Relaxed structures from a DFT study of these cases:
- a Si dangling bond (backed by three Si, a model of the Pb1 centre) with added O near the interface of Si4O5N2 on Si(001)
- a Si dangling bond (backed by three Si, a model of the Pb1 centre) near the interface of Si4O5N2 on Si(001)

They can include metastable forms and reference structures, such as a clean host or a free molecule. Learned potentials proposed many of the starting structures, and made any amorphous part.

A periodic cell (H5N22O55Si154, charge -1), relaxed in r2SCAN:
236
Lattice="11.5491 0 0 0 11.5491 0 -0.5436 -0.5228 28.8671" pbc="T T T"
O 3.274 11.324 0.296
O 0.397 11.357 0.258
Si 9.375 3.7 0.462
O 4.875 6.077 0.479
Si 4.2 7.556 0.476
Si 10.303 11.415 0.476
Si 4.916 11.289 0.617
Si 2.192 3.563 0.67
Si 5.169 3.338 0.834
Si 1.814 7.552 0.928
Si 1.823 11.342 1.11
O 10.054 6.655 1.302
Si 8.642 7.567 1.444
Si 9.544 1.728 1.788
O 4.996 8.084 1.808
Si 5.459 5.377 1.908
Si 9.454 9.673 1.93
Si 5.467 1.496 2.123
Si 9.69 5.266 2.135
Si 1.814 5.504 2.081
Si 1.821 1.814 2.229
Si 5.374 9.635 2.252
Si 1.722 9.403 2.364
Si 7.546 5.859 3.05
Si 7.562 1.754 3.244
Si 7.499 9.665 3.337
Si 11.329 1.817 3.401
Si -0.043 5.41 3.55
Si 3.715 5.604 3.491
Si 11.234 9.425 3.484
Si 3.677 1.734 3.627
Si 3.589 9.58 3.754
Si 7.477 3.795 4.583
Si 7.473 7.621 4.66
Si 7.477 -0.051 4.775
Si 11.309 7.453 4.788
Si 11.295 11.405 4.772
Si 11.375 3.587 4.945
Si 3.694 3.707 4.893
Si 3.675 7.526 4.887
Si 3.569 -0.084 5.057
Si 9.338 3.687 6.119
Si 9.362 7.516 6.12
Si 5.666 3.679 6.154
Si 1.693 7.516 6.171
Si 5.632 7.541 6.177
Si 5.594 11.43 6.219
Si 9.39 11.425 6.154
Si 1.762 3.641 6.262
Si 1.599 11.424 6.255
Si 9.395 1.783 7.535
Si 5.617 5.605 7.53
Si 9.385 5.607 7.514
Si 1.677 9.456 7.525
Si 5.593 9.473 7.536
Si 9.409 9.466 7.485
Si 1.705 1.751 7.636
Si 5.588 1.784 7.567
Si 1.712 5.609 7.569
Si 3.664 1.73 8.927
Si 7.496 1.744 8.927
Si 11.314 1.768 8.937
Si 3.672 5.61 8.9
Si 7.503 5.613 8.929
Si 11.317 5.612 8.91
Si 3.624 9.478 8.857
Si 7.511 9.477 8.896
Si 11.321 9.475 8.888
Si 3.638 7.576 10.239
Si 7.497 -0.174 10.308
Si 11.346 -0.172 10.299
Si 3.652 3.66 10.257
Si 7.493 3.667 10.262
Si 11.339 3.679 10.285
Si 7.506 7.565 10.263
Si 11.345 7.571 10.255
Si 3.643 11.357 10.283
Si 1.739 3.639 11.63
Si 9.405 3.63 11.612
Si 5.572 3.669 11.62
Si 1.722 7.542 11.639
Si 5.561 7.641 11.598
Si 9.436 7.59 11.617
Si 1.739 -0.188 11.677
Si 5.547 -0.184 11.661
Si 9.43 -0.17 11.674
Si 9.454 5.601 12.838
Si 5.518 5.679 12.84
Si 5.545 1.741 13.008
Si 1.731 5.571 12.955
Si 1.726 1.735 13.057
Si 9.42 1.744 13.051
Si 1.782 9.442 13.07
Si 5.599 9.5 13.107
Si 9.428 9.476 13.067
Si 7.492 5.76 14.045
Si -0.237 5.425 14.245
Si 3.676 5.654 14.302
Si -0.206 1.689 14.437
Si 7.459 1.708 14.381
Si 3.661 1.79 14.432
Si -0.172 9.398 14.393
Si 3.696 9.436 14.521
Si 7.539 9.6 14.515
Si 7.314 3.843 15.29
Si -0.144 7.346 15.533
Si 7.513 7.529 15.603
Si 3.602 3.787 15.742
Si -0.197 -0.26 15.807
Si 3.731 -0.126 15.815
Si -0.281 3.596 15.828
Si 3.725 7.451 15.872
Si 7.608 -0.038 16.055
Si 9.055 3.843 16.751
Si 5.611 4.426 16.808
Si 9.471 7.062 16.788
Si 1.676 6.852 16.92
Si 1.742 0.162 17.015
H 1.72 1.66 17.023
Si 5.77 6.779 16.971
Si 1.69 4.349 17.052
Si 5.574 -0.076 17.32
N 9.266 5.408 17.431
Si 9.669 -0.065 17.474
O 8.296 2.735 17.777
O 1.378 7.802 18.236
O 5.364 10.084 18.238
N 5.646 1.316 18.431
O 6.033 3.925 18.355
N 9.753 7.613 18.429
O 10.239 1.095 18.524
O 1.97 3.69 18.539
O 6.272 6.95 18.535
O 9.447 10.216 18.468
Si 6.896 2.57 18.607
Si 9.68 5.987 18.966
Si 1.846 -0.073 19.347
Si 9.373 8.919 19.434
O 11.113 5.422 19.473
N 3.559 -0.13 19.631
O 3.415 8.64 19.593
Si 4.431 9.914 19.584
Si 1.803 8.347 19.689
Si 4.539 1.298 19.794
N 1.043 1.469 19.943
Si 7.127 7.041 19.916
Si 10.864 1.308 20.026
Si 1.92 3.022 20.02
N 7.792 8.642 20.045
N 1.175 9.967 20.015
O 7.408 2.285 20.107
N 8.475 5.905 20.156
N 3.487 2.516 20.555
O 1.345 7.08 20.692
O 7.555 -0.331 20.845
Si 0.431 5.674 20.828
O 10.372 9.015 20.762
O 10.6 -0.019 20.903
O 10.136 2.494 20.872
O 5.413 9.679 20.852
O 1.328 4.279 20.961
H 6.144 6.813 20.976
Si 7.021 9.713 21.12
Si 7.05 1.165 21.248
Si -0.094 10.184 21.159
N 5.367 1.148 21.346
Si 9.021 5.634 21.761
H 2.893 0.549 22.093
Si 3.883 1.627 22.072
N 10.752 5.848 22.053
Si 9.265 2.662 22.257
O 8.637 4.147 22.264
O 8.006 1.645 22.459
O 8.144 6.678 22.626
O 7.357 9.246 22.649
O 0.617 10.386 22.61
O 5.704 7.424 23.422
Si 7.296 7.801 23.402
O 10.214 2.441 23.529
O 3.973 2.082 23.632
H 1.675 5.639 23.677
Si 10.967 6.276 23.722
O 10.712 7.897 23.821
Si 1.079 10.89 24.109
N 0.904 5.666 24.334
O 2.567 -0.041 24.358
O 3.245 8 24.377
O 0.089 0.525 24.553
H 7.374 4.373 24.582
O 9.762 5.669 24.639
Si 4.759 7.508 24.734
Si 3.616 1.085 24.912
Si 10.573 1.675 24.901
N 7.889 7.783 25.02
N 0.911 9.46 25.027
Si 10.889 8.817 25.157
O 4.957 0.334 25.417
N 7.292 4.993 25.376
O 4.711 6.022 25.406
O 9.813 9.999 25.355
O 9.281 0.989 25.604
Si 8.52 6.184 25.562
Si 2.206 8.497 25.558
N 5.394 8.668 25.83
O -0.336 2.772 25.88
Si 1.381 5.603 25.999
N 7.294 10.62 26.006
O 3.068 2.005 26.119
Si 7.072 8.9 26.075
Si 8.932 -0.475 26.213
Si 5.835 5.182 26.255
O 2.524 4.52 26.378
O 1.889 7.114 26.374
O 10.884 7.859 26.426
O 2.964 9.499 26.561
Si 5.958 -0.025 26.663
N 5.142 3.716 26.831
Si 3.435 3.335 27.017
N 0.01 5.235 26.967
Si 4.429 9.182 27.145
N 9.002 6.329 27.238
O 6.53 1.34 27.323
Si -0.384 3.59 27.27
O 6.352 6.133 27.47
Si 10.692 6.639 27.482
O 7.442 8.507 27.602
O 9.251 11.027 27.8
N 5.091 10.598 27.871
Si 6.084 2.774 27.977
O 9.766 3.381 28.012
Si 7.623 6.948 28.094
O 4.249 7.962 28.17
O 0.661 2.876 28.261
O 7.4 3.481 28.584
N 3.169 2.991 28.711
O -0.027 7.207 28.77

A periodic cell (H5N22O55Si154, net moment 1 μB), relaxed in r2SCAN:
236
Lattice="11.5491 0 0 0 11.5491 0 -0.5436 -0.5228 28.8671" pbc="T T T"
O 0.384 11.34 0.265
O 3.268 11.316 0.292
Si 9.352 3.712 0.493
O 4.878 6.069 0.487
Si 4.201 7.549 0.48
Si 10.296 11.422 0.461
Si 2.19 3.543 0.643
Si 4.91 11.279 0.605
Si 5.172 3.325 0.821
Si 1.806 7.543 0.92
Si 1.819 11.332 1.105
O 10.096 6.646 1.319
Si 8.754 7.616 1.388
Si 9.555 1.73 1.792
O 5.013 8.075 1.808
Si 5.427 5.356 1.914
Si 9.453 9.711 1.99
Si 5.458 1.486 2.117
Si 1.779 5.487 2.056
Si 1.821 1.807 2.216
Si 9.638 5.288 2.179
Si 5.36 9.634 2.246
Si 1.72 9.395 2.356
Si 7.558 1.738 3.231
Si 7.489 5.756 3.154
Si 11.339 1.814 3.405
Si 7.474 9.681 3.354
Si 3.674 5.6 3.483
Si 11.254 9.432 3.51
Si 3.672 1.73 3.621
Si -0.062 5.419 3.566
Si 3.581 9.579 3.75
Si 7.5 3.743 4.607
Si 7.477 7.629 4.659
Si 7.478 -0.043 4.796
Si 11.317 7.459 4.804
Si 11.304 11.414 4.787
Si 11.385 3.586 4.948
Si 3.683 3.705 4.884
Si 3.662 7.525 4.876
Si 3.565 -0.083 5.053
Si 5.654 3.701 6.146
Si 9.363 3.692 6.137
Si 9.368 7.524 6.122
Si 5.587 -0.111 6.22
Si 1.698 7.521 6.184
Si 5.621 7.554 6.16
Si 9.395 11.429 6.163
Si 1.766 3.646 6.27
Si 1.605 11.43 6.266
Si 9.394 1.782 7.548
Si 5.625 5.625 7.527
Si 9.386 5.618 7.523
Si 1.679 9.462 7.533
Si 5.593 9.48 7.534
Si 9.408 9.472 7.493
Si 1.708 1.758 7.643
Si 5.598 1.796 7.561
Si 1.716 5.614 7.576
Si 3.671 1.749 8.925
Si 7.495 1.752 8.934
Si 11.318 1.777 8.943
Si 3.677 5.623 8.902
Si 7.504 5.621 8.934
Si 11.321 5.621 8.916
Si 3.627 9.484 8.859
Si 7.509 9.482 8.899
Si 11.322 9.479 8.893
Si 3.641 7.585 10.243
Si 3.652 -0.18 10.277
Si 7.496 -0.169 10.311
Si 11.345 -0.165 10.3
Si 3.659 3.674 10.259
Si 7.493 3.675 10.267
Si 11.339 3.688 10.289
Si 7.506 7.573 10.268
Si 11.347 7.578 10.261
Si 1.743 3.65 11.63
Si 9.405 3.638 11.616
Si 5.574 3.678 11.626
Si 1.725 7.549 11.641
Si 5.562 7.649 11.602
Si 9.437 7.596 11.621
Si 1.744 -0.177 11.672
Si 5.548 -0.176 11.665
Si 9.43 -0.163 11.676
Si 9.455 5.608 12.842
Si 5.519 5.687 12.845
Si 5.546 1.748 13.012
Si 1.733 5.58 12.958
Si 1.729 1.744 13.055
Si 9.421 1.75 13.052
Si 1.786 9.451 13.067
Si 5.6 9.507 13.11
Si 9.428 9.483 13.069
Si 7.493 5.768 14.048
Si -0.236 5.432 14.246
Si 3.677 5.661 14.305
Si -0.203 1.695 14.436
Si 7.461 1.714 14.383
Si 3.662 1.796 14.435
Si -0.168 9.405 14.39
Si 3.696 9.443 14.523
Si 7.54 9.607 14.516
Si 7.314 3.849 15.29
Si -0.142 7.353 15.532
Si 7.513 7.536 15.605
Si 3.603 3.794 15.743
Si -0.194 -0.255 15.805
Si 3.731 -0.12 15.817
Si -0.28 3.602 15.828
Si 3.725 7.458 15.875
Si 7.609 -0.033 16.054
Si 9.055 3.848 16.75
Si 5.612 4.43 16.81
Si 9.472 7.069 16.787
Si 1.675 6.861 16.923
Si 1.742 0.164 17.017
H 1.721 1.662 17.021
Si 5.769 6.784 16.972
Si 1.691 4.356 17.053
Si 5.575 -0.073 17.321
N 9.268 5.413 17.426
Si 9.67 -0.062 17.471
O 8.297 2.74 17.774
O 1.374 7.812 18.236
O 5.365 10.087 18.237
N 5.647 1.32 18.428
O 6.035 3.929 18.354
N 9.753 7.618 18.428
O 10.243 1.102 18.512
O 1.971 3.693 18.537
O 6.271 6.952 18.535
O 9.444 10.22 18.464
Si 6.898 2.574 18.606
Si 9.683 5.99 18.962
Si 1.847 -0.07 19.351
Si 9.371 8.924 19.433
O 11.117 5.424 19.466
N 3.56 -0.127 19.629
O 3.414 8.644 19.59
Si 4.432 9.916 19.583
Si 1.803 8.353 19.691
Si 4.54 1.301 19.792
N 1.045 1.473 19.941
Si 7.127 7.041 19.914
Si 10.865 1.315 20.016
Si 1.923 3.024 20.018
N 7.792 8.641 20.045
N 1.176 9.973 20.026
O 7.411 2.284 20.105
N 8.477 5.904 20.153
N 3.489 2.519 20.553
O 1.346 7.083 20.691
O 7.555 -0.333 20.847
Si 0.436 5.675 20.82
O 10.368 9.021 20.762
O 10.593 -0.012 20.89
O 10.136 2.501 20.86
O 5.412 9.678 20.852
O 1.332 4.282 20.959
H 6.147 6.811 20.977
Si 7.019 9.712 21.119
Si 7.05 1.164 21.244
Si -0.102 10.194 21.158
N 5.368 1.149 21.344
Si 9.024 5.628 21.755
N 10.755 5.841 22.046
H 2.89 0.554 22.091
Si 3.885 1.629 22.067
Si 9.267 2.657 22.247
O 8.642 4.144 22.269
O 8.007 1.644 22.456
O 8.153 6.671 22.631
O 7.355 9.241 22.65
O 0.587 10.41 22.619
O 5.708 7.41 23.422
Si 7.298 7.795 23.395
O 10.222 2.419 23.513
O 3.977 2.079 23.631
H 1.671 5.581 23.658
Si 10.975 6.266 23.71
O 10.717 7.886 23.816
Si 1.07 10.899 24.114
N 0.912 5.654 24.325
O 2.565 -0.046 24.352
O 3.248 7.994 24.371
O 0.095 0.533 24.603
H 7.37 4.371 24.567
O 9.775 5.659 24.639
Si 4.758 7.495 24.727
Si 3.614 1.077 24.901
Si 10.551 1.671 24.899
N 7.889 7.771 25.02
N 0.91 9.458 25.021
Si 10.89 8.813 25.144
O 9.81 9.991 25.343
O 4.952 0.322 25.415
N 7.297 4.978 25.372
O 4.714 6.01 25.405
Si 8.525 6.172 25.544
Si 2.205 8.495 25.545
O 9.254 0.978 25.592
N 5.392 8.648 25.833
O -0.422 2.791 25.893
Si 1.393 5.6 25.985
N 7.289 10.596 26.01
O 3.064 1.992 26.115
Si 7.068 8.88 26.075
Si 5.835 5.162 26.243
Si 8.923 11.061 26.197
O 2.533 4.516 26.371
O 1.887 7.114 26.366
O 10.876 7.864 26.423
O 2.962 9.492 26.557
Si 5.952 -0.043 26.655
N 5.143 3.696 26.82
Si 3.434 3.322 27.003
N 0.029 5.238 26.966
Si 4.423 9.167 27.139
N 9.008 6.311 27.231
O 6.528 1.317 27.325
Si -0.381 3.602 27.279
O 6.347 6.092 27.484
Si 10.702 6.637 27.463
O 7.431 8.477 27.611
O 9.243 11.016 27.791
N 5.088 10.581 27.869
Si 6.084 2.756 27.96
O 9.821 3.468 28.13
Si 7.62 6.913 28.065
O 0.692 2.845 28.21
O 4.243 7.951 28.172
O 7.409 3.459 28.56
N 3.175 2.984 28.705
O -0.038 7.209 28.768

A periodic cell (H5N22O55Si154, charge +1), relaxed in r2SCAN:
236
Lattice="11.5491 0 0 0 11.5491 0 -0.5436 -0.5228 28.8671" pbc="T T T"
O 0.368 11.289 0.29
O 3.259 11.305 0.294
Si 9.339 3.653 0.476
O 4.843 6.067 0.474
Si 4.189 7.557 0.479
Si 10.283 11.356 0.451
Si 2.184 3.531 0.63
Si 4.903 11.274 0.595
Si 5.167 3.317 0.805
Si 1.796 7.553 0.91
Si 1.816 11.316 1.112
O 10.189 6.548 1.201
Si 8.855 7.503 1.371
Si 9.56 1.682 1.795
O 5.032 8.068 1.8
Si 5.396 5.357 1.892
Si 1.767 5.489 2.035
Si 5.45 1.485 2.107
Si 9.433 9.634 2.058
Si 1.822 1.801 2.207
Si 9.689 5.256 2.161
Si 5.346 9.634 2.24
Si 1.719 9.386 2.366
Si 7.466 5.834 3.11
Si 7.555 1.75 3.212
Si 11.35 1.816 3.404
Si 7.439 9.703 3.377
Si 3.657 5.607 3.48
Si 11.271 9.44 3.543
Si 3.672 1.733 3.616
Si -0.047 5.452 3.594
Si 3.579 9.58 3.755
Si 7.555 3.762 4.578
Si 7.467 7.667 4.681
Si 7.484 -0.012 4.806
Si 11.327 7.479 4.835
Si 11.31 11.431 4.802
Si 11.402 3.595 4.946
Si 3.686 3.712 4.873
Si 3.657 7.529 4.877
Si 3.569 -0.077 5.051
Si 5.672 3.747 6.114
Si 9.387 3.716 6.14
Si 9.371 7.54 6.131
Si 5.589 -0.095 6.219
Si 9.4 -0.104 6.17
Si 1.709 7.529 6.204
Si 5.609 7.568 6.167
Si 1.615 -0.108 6.274
Si 1.78 3.657 6.274
Si 5.62 1.826 7.539
Si 9.397 1.796 7.55
Si 5.633 5.643 7.532
Si 9.391 5.636 7.533
Si 1.684 9.475 7.543
Si 5.596 9.498 7.537
Si 9.408 9.488 7.503
Si 1.716 1.771 7.645
Si 1.723 5.62 7.586
Si 3.687 1.776 8.914
Si 7.5 1.772 8.934
Si 11.324 1.796 8.943
Si 3.684 5.633 8.908
Si 7.509 5.634 8.941
Si 11.327 5.634 8.923
Si 3.633 9.499 8.865
Si 7.509 9.496 8.905
Si 11.326 9.491 8.898
Si 3.647 7.598 10.246
Si 3.664 -0.158 10.27
Si 7.499 -0.153 10.312
Si 11.347 -0.149 10.3
Si 3.667 3.688 10.265
Si 7.497 3.689 10.274
Si 11.342 3.701 10.295
Si 7.51 7.586 10.273
Si 11.351 7.591 10.267
Si 9.409 3.65 11.621
Si 1.747 3.662 11.633
Si 5.579 3.689 11.633
Si 1.73 7.56 11.643
Si 9.44 7.608 11.625
Si 5.566 7.661 11.607
Si 1.751 -0.159 11.665
Si 5.553 -0.161 11.667
Si 9.433 -0.149 11.677
Si 9.457 5.62 12.846
Si 5.522 5.699 12.85
Si 5.55 1.76 13.017
Si 1.736 5.592 12.961
Si 1.733 1.756 13.057
Si 9.423 1.762 13.056
Si 1.792 9.467 13.063
Si 5.603 9.519 13.111
Si 9.43 9.496 13.069
Si 7.495 5.779 14.052
Si -0.233 5.442 14.248
Si 3.679 5.671 14.308
Si -0.2 1.704 14.438
Si 7.463 1.723 14.387
Si 3.664 1.805 14.439
Si -0.164 9.418 14.388
Si 3.699 9.454 14.523
Si 7.543 9.618 14.517
Si 7.314 3.858 15.291
Si -0.141 7.365 15.531
Si 7.513 7.547 15.607
Si 3.604 3.804 15.744
Si -0.193 -0.246 15.806
Si 3.732 -0.112 15.819
Si -0.278 3.612 15.829
Si 3.725 7.468 15.876
Si 7.61 -0.024 16.057
Si 9.055 3.855 16.751
Si 5.613 4.438 16.813
Si 9.472 7.078 16.788
Si 1.675 6.87 16.925
Si 1.742 0.17 17.019
H 1.721 1.669 17.021
Si 5.769 6.793 16.973
Si 1.691 4.365 17.055
Si 5.576 -0.068 17.324
N 9.268 5.421 17.423
Si 9.669 -0.056 17.473
O 8.296 2.746 17.773
O 1.371 7.82 18.236
O 5.365 10.092 18.238
N 5.647 1.326 18.427
O 6.036 3.934 18.354
N 9.751 7.623 18.429
O 10.242 1.108 18.512
O 1.971 3.698 18.535
O 6.269 6.959 18.535
O 9.44 10.224 18.464
Si 6.899 2.578 18.608
Si 9.682 5.995 18.962
Si 1.846 -0.066 19.354
Si 9.367 8.929 19.434
O 11.116 5.427 19.461
N 3.559 -0.123 19.628
O 3.413 8.648 19.59
Si 4.431 9.918 19.585
Si 1.802 8.357 19.692
Si 4.539 1.304 19.79
N 1.044 1.477 19.941
Si 7.125 7.043 19.916
Si 10.864 1.32 20.017
Si 1.923 3.028 20.016
N 7.79 8.643 20.049
N 1.175 9.978 20.029
O 7.412 2.284 20.106
N 8.475 5.905 20.152
N 3.488 2.522 20.552
O 1.342 7.086 20.69
Si 0.436 5.676 20.814
O 10.365 9.024 20.763
O 7.554 -0.333 20.852
O 10.59 -0.008 20.889
O 10.134 2.504 20.864
O 5.41 9.679 20.855
O 1.332 4.285 20.958
H 6.147 6.81 20.98
Si 7.016 9.712 21.122
Si 7.047 1.163 21.244
Si -0.107 10.197 21.155
N 5.365 1.149 21.343
Si 9.021 5.624 21.752
N 10.753 5.831 22.041
H 2.883 0.559 22.091
Si 3.882 1.629 22.064
Si 9.26 2.655 22.247
O 8.638 4.143 22.276
O 8 1.644 22.459
O 8.158 6.666 22.641
O 0.575 10.41 22.623
O 7.352 9.238 22.657
O 5.71 7.401 23.427
Si 7.298 7.792 23.396
O 10.21 2.406 23.518
O 3.976 2.071 23.634
H 1.657 5.515 23.652
Si 10.975 6.252 23.701
O 10.716 7.871 23.806
Si 1.063 10.894 24.112
N 0.908 5.639 24.323
O 2.562 -0.059 24.35
O 3.246 7.984 24.373
O 0.093 0.527 24.619
H 7.369 4.366 24.556
O 9.779 5.649 24.643
Si 4.755 7.483 24.725
Si 3.612 1.064 24.893
Si 10.539 1.659 24.901
N 7.885 7.758 25.031
N 0.904 9.449 25.018
Si 10.886 8.801 25.127
O 9.803 9.978 25.326
O 4.951 0.31 25.414
N 7.297 4.963 25.371
O 4.709 5.996 25.404
Si 8.524 6.16 25.534
Si 2.198 8.487 25.539
O 9.248 0.962 25.609
N 5.389 8.628 25.843
O -0.449 2.787 25.898
Si 1.391 5.591 25.979
N 7.285 10.568 26.028
O 3.056 1.972 26.114
Si 7.062 8.853 26.095
Si 5.827 5.138 26.227
Si 8.92 11.037 26.187
O 2.528 4.504 26.366
O 1.877 7.106 26.365
O 10.854 7.853 26.409
O 2.952 9.486 26.554
Si 5.948 -0.059 26.65
N 5.137 3.672 26.805
Si 3.426 3.306 26.988
N 0.032 5.232 26.976
Si 4.412 9.161 27.133
N 9.003 6.291 27.231
O 6.532 1.296 27.327
Si -0.386 3.598 27.278
O 6.327 6.044 27.498
Si 10.701 6.632 27.454
O 7.412 8.432 27.642
O 9.242 10.965 27.789
Si 6.075 2.736 27.944
N 5.08 10.572 27.867
Si 7.603 6.859 28.054
O 0.684 2.827 28.203
O 9.826 3.473 28.157
O 4.232 7.951 28.173
O 7.401 3.433 28.562
N 3.169 2.976 28.697
O -0.035 7.238 28.748

A periodic cell (H5N22O55Si154, charge +1), relaxed in r2SCAN:
236
Lattice="11.5491 0 0 0 11.5491 0 -0.5436 -0.5228 28.8671" pbc="T T T"
O 0.395 11.471 0.229
O 3.273 11.347 0.274
Si 10.327 0.152 0.419
Si 9.339 3.936 0.493
O 4.856 6.049 0.488
Si 4.172 7.528 0.452
Si 2.187 3.533 0.621
Si 4.913 11.284 0.587
Si 5.165 3.302 0.806
Si 1.76 7.511 0.927
Si 1.825 11.379 1.082
Si 8.995 8.128 1.189
Si 9.581 1.94 1.804
O 4.962 8.059 1.79
Si 5.36 5.313 1.923
O 9.82 6.984 1.909
Si 5.465 1.471 2.111
Si 1.748 5.457 2.053
Si 9.565 10.07 2.059
Si 1.84 1.823 2.229
Si 5.332 9.616 2.21
Si 9.473 5.398 2.296
Si 1.712 9.414 2.302
Si 7.567 1.697 3.218
Si 7.356 5.54 3.31
Si 7.461 9.574 3.294
Si 11.362 1.827 3.421
Si 11.445 5.384 3.545
Si 3.628 5.577 3.492
Si 11.305 9.455 3.548
Si 3.689 1.72 3.626
Si 3.564 9.57 3.729
Si 7.485 7.53 4.648
Si 7.459 3.613 4.694
Si 11.321 7.432 4.788
Si 7.519 11.435 4.757
Si 11.338 11.43 4.814
Si 3.676 3.685 4.897
Si 3.644 7.515 4.859
Si 11.385 3.581 4.967
Si 3.574 11.447 5.044
Si 5.61 7.531 6.136
Si 9.38 7.491 6.112
Si 5.62 3.649 6.194
Si 9.365 3.656 6.161
Si 1.692 7.511 6.182
Si 5.609 11.389 6.19
Si 9.414 11.393 6.161
Si 1.765 3.636 6.285
Si 1.633 11.427 6.285
Si 5.629 5.606 7.525
Si 9.389 5.593 7.527
Si 1.683 9.448 7.535
Si 5.601 9.446 7.524
Si 9.414 9.438 7.49
Si 5.599 1.736 7.569
Si 9.393 1.743 7.557
Si 1.72 5.606 7.58
Si 1.716 1.749 7.659
Si 3.677 1.713 8.937
Si 7.496 1.722 8.941
Si 11.32 1.748 8.948
Si 3.682 5.609 8.903
Si 7.506 5.605 8.935
Si 11.325 5.601 8.918
Si 3.634 9.461 8.855
Si 7.513 9.457 8.895
Si 11.327 9.455 8.893
Si 3.648 7.567 10.245
Si 3.672 3.653 10.254
Si 7.495 3.655 10.264
Si 11.341 3.665 10.287
Si 7.511 7.554 10.27
Si 11.352 7.557 10.264
Si 3.654 11.338 10.284
Si 7.5 11.353 10.314
Si 11.348 11.357 10.304
Si 1.75 3.628 11.622
Si 9.409 3.62 11.613
Si 5.581 3.662 11.626
Si 1.731 7.53 11.641
Si 5.568 7.634 11.604
Si 9.442 7.58 11.621
Si 1.746 -0.203 11.675
Si 5.552 -0.197 11.667
Si 9.433 -0.184 11.677
Si 9.46 5.59 12.839
Si 5.524 5.672 12.844
Si 1.735 1.725 13.05
Si 5.552 1.732 13.009
Si 9.425 1.734 13.049
Si 1.74 5.559 12.952
Si 1.791 9.43 13.07
Si 5.605 9.49 13.113
Si 9.432 9.465 13.07
Si 7.499 5.755 14.046
Si -0.229 5.415 14.24
Si 3.682 5.646 14.302
Si -0.197 1.681 14.431
Si 7.466 1.701 14.379
Si 3.667 1.782 14.431
Si -0.163 9.389 14.389
Si 3.701 9.428 14.523
Si 7.545 9.594 14.515
Si 7.319 3.837 15.286
Si -0.137 7.337 15.526
Si 7.516 7.523 15.601
Si 3.608 3.781 15.74
Si -0.186 -0.269 15.797
Si 3.737 -0.132 15.814
Si -0.274 3.589 15.824
Si 3.727 7.444 15.871
Si 7.615 -0.043 16.049
Si 9.062 3.838 16.746
Si 5.617 4.42 16.805
Si 9.476 7.06 16.78
Si 1.677 6.852 16.922
Si 1.748 0.156 17.012
H 1.725 1.654 17.011
Si 1.695 4.349 17.048
Si 5.771 6.773 16.967
Si 5.583 -0.08 17.317
N 9.274 5.404 17.422
Si 9.678 -0.07 17.459
O 8.304 2.73 17.768
O 1.376 7.808 18.231
O 5.371 10.081 18.232
O 6.042 3.922 18.348
N 5.657 1.313 18.422
N 9.757 7.613 18.419
O 10.257 1.097 18.492
O 1.974 3.693 18.533
O 6.27 6.946 18.53
O 9.449 10.217 18.458
Si 6.906 2.568 18.6
Si 9.688 5.986 18.956
Si 1.854 -0.071 19.346
Si 9.375 8.921 19.424
O 11.12 5.422 19.465
N 3.567 -0.128 19.624
O 3.417 8.642 19.583
Si 4.435 9.913 19.577
Si 1.806 8.352 19.685
Si 4.549 1.297 19.784
N 1.053 1.472 19.933
Si 7.129 7.039 19.906
Si 10.873 1.316 19.997
Si 1.929 3.023 20.012
N 7.795 8.639 20.037
N 1.181 9.973 20.024
O 7.419 2.283 20.101
N 8.481 5.906 20.147
N 3.498 2.518 20.544
O 1.351 7.083 20.687
O 7.562 -0.335 20.843
O 10.141 2.508 20.832
Si 0.445 5.676 20.812
O 10.369 9.022 20.757
O 5.414 9.675 20.847
O 10.594 -0.007 20.876
O 1.338 4.281 20.958
H 6.156 6.811 20.975
Si 7.021 9.711 21.106
Si -0.104 10.198 21.147
Si 7.06 1.162 21.239
N 5.377 1.149 21.339
Si 9.031 5.627 21.742
N 10.761 5.85 22.042
H 2.898 0.558 22.087
Si 3.893 1.631 22.055
Si 9.279 2.66 22.22
O 8.65 4.145 22.259
O 8.027 1.641 22.446
O 8.164 6.66 22.638
O 7.353 9.237 22.642
O 0.572 10.419 22.618
O 5.715 7.394 23.423
Si 7.301 7.791 23.376
O 10.255 2.436 23.478
O 3.984 2.085 23.621
H 1.658 5.506 23.615
Si 10.984 6.266 23.701
O 10.72 7.881 23.857
Si 1.067 10.914 24.102
O 2.565 -0.041 24.34
N 0.928 5.654 24.301
O 3.257 8.005 24.363
O 0.101 0.549 24.614
H 7.342 4.378 24.582
O 9.788 5.655 24.643
Si 4.763 7.502 24.721
Si 3.614 1.083 24.883
Si 10.55 1.69 24.868
N 7.897 7.777 25.008
N 0.915 9.475 25.02
Si 10.901 8.828 25.166
O 4.947 0.327 25.412
N 7.29 4.992 25.386
O 4.718 6.035 25.441
O 9.814 10.002 25.374
O 9.232 1 25.524
Si 8.526 6.176 25.515
Si 2.213 8.513 25.531
N 5.401 8.657 25.824
O -0.466 2.806 25.895
Si 1.419 5.612 25.953
Si 7.074 8.904 26.038
N 7.291 10.615 25.996
O 3.063 1.998 26.097
Si 8.918 -0.446 26.169
Si 5.833 5.175 26.265
O 2.547 4.526 26.36
O 1.888 7.129 26.351
O 10.899 7.912 26.479
Si 5.949 -0.033 26.645
O 2.97 9.499 26.553
N 5.142 3.705 26.822
N 0.056 5.256 26.934
Si 3.435 3.321 26.986
Si 4.429 9.164 27.132
N 9.013 6.311 27.219
O 6.526 1.323 27.323
Si -0.371 3.629 27.266
Si 10.71 6.629 27.435
O 6.355 6.091 27.535
O 7.439 8.497 27.582
O 9.225 -0.413 27.774
N 5.1 10.576 27.863
Si 6.09 2.765 27.951
Si 7.635 6.938 28.02
O 0.684 2.836 28.19
O 9.855 3.604 28.164
O 4.235 7.936 28.156
O 7.411 3.505 28.506
N 3.172 2.964 28.686
O -0.183 7.095 28.861
